Relaxed point defects in Sc3TiN4 (Cmmm)

Each is one defect in a periodic cell, named by the atoms that it adds and removes. Nearby atoms may have rearranged, and its site needn't be the most stable one. Unless it was free, the lattice is the bulk crystal's, which may come from another functional.

One interstitial N atom (N33Sc24Ti8, net moment 0.2 μB), relaxed in r2SCAN with the lattice free:
65
Lattice="-6.33 0 -6.3021 0 -8.8137 6.3021 0 -17.6275 25.2084" pbc="T T T"
N -4.836 -4.385 -1.579
Sc -3.187 -4.399 -0.006
Sc -4.77 -6.61 1.559
Sc -1.599 -2.243 1.578
N -3.171 -6.654 3.098
N -0.033 -2.294 3.137
Sc -3.187 -4.438 3.151
Ti -0.013 -4.408 3.159
Sc -4.754 -10.942 4.723
N -5.248 -8.825 4.723
N -3.875 -8.825 4.723
Sc -4.754 -6.709 4.723
Sc -1.584 -6.664 4.723
N -1.533 -4.432 4.723
N -3.171 -10.996 6.349
N -3.171 -6.654 6.349
N -0.011 -6.551 6.297
Ti -0.013 -4.408 6.288
Ti -3.15 -8.825 6.519
N -4.83 -13.232 7.874
Sc -4.77 -11.04 7.888
N -4.7 -8.825 7.856
N -1.655 -8.825 7.858
Sc -0.147 -8.825 9.394
N -3.187 -10.993 9.465
N -4.836 -13.265 11.026
Sc -4.761 -11.052 11.026
Sc -1.613 -11.054 11.026
Sc -3.187 -13.251 12.598
N -0.033 -11.108 12.612
Sc -4.77 -15.424 14.19
Sc -1.599 -15.408 14.183
N -1.537 -13.232 14.177
Sc -1.599 -11.056 14.171
N -0.033 -15.357 15.742
Sc -6.311 -17.639 15.777
Ti -3.193 -17.639 15.837
N -3.187 -15.471 15.767
Ti -0.013 -13.243 15.763
N -0.011 -11.1 15.754
N -4.7 -17.639 17.328
N -1.711 -17.639 17.328
Sc -1.613 -15.41 17.328
N -1.533 -13.218 17.328
Ti -3.193 -17.639 18.819
N -3.187 -19.807 18.888
Sc -6.311 -17.639 18.878
N -3.187 -15.471 18.888
N -0.033 -15.357 18.914
Ti -0.013 -13.243 18.892
Sc -0.147 -17.639 18.959
N -4.83 -22.046 20.479
Sc -4.77 -19.854 20.466
N -4.7 -17.639 20.497
N -1.655 -17.639 20.496
Ti -3.149 -17.639 21.835
N -3.171 -19.81 22.004
Sc -3.187 -22.027 22.057
Sc -4.761 -24.226 23.63
Sc -1.584 -19.8 23.63
N -1.444 -17.639 23.63
N -0.011 -19.914 25.203
Sc -1.599 -24.222 26.775
N -1.537 -22.046 26.781
N -0.011 -24.178 28.358
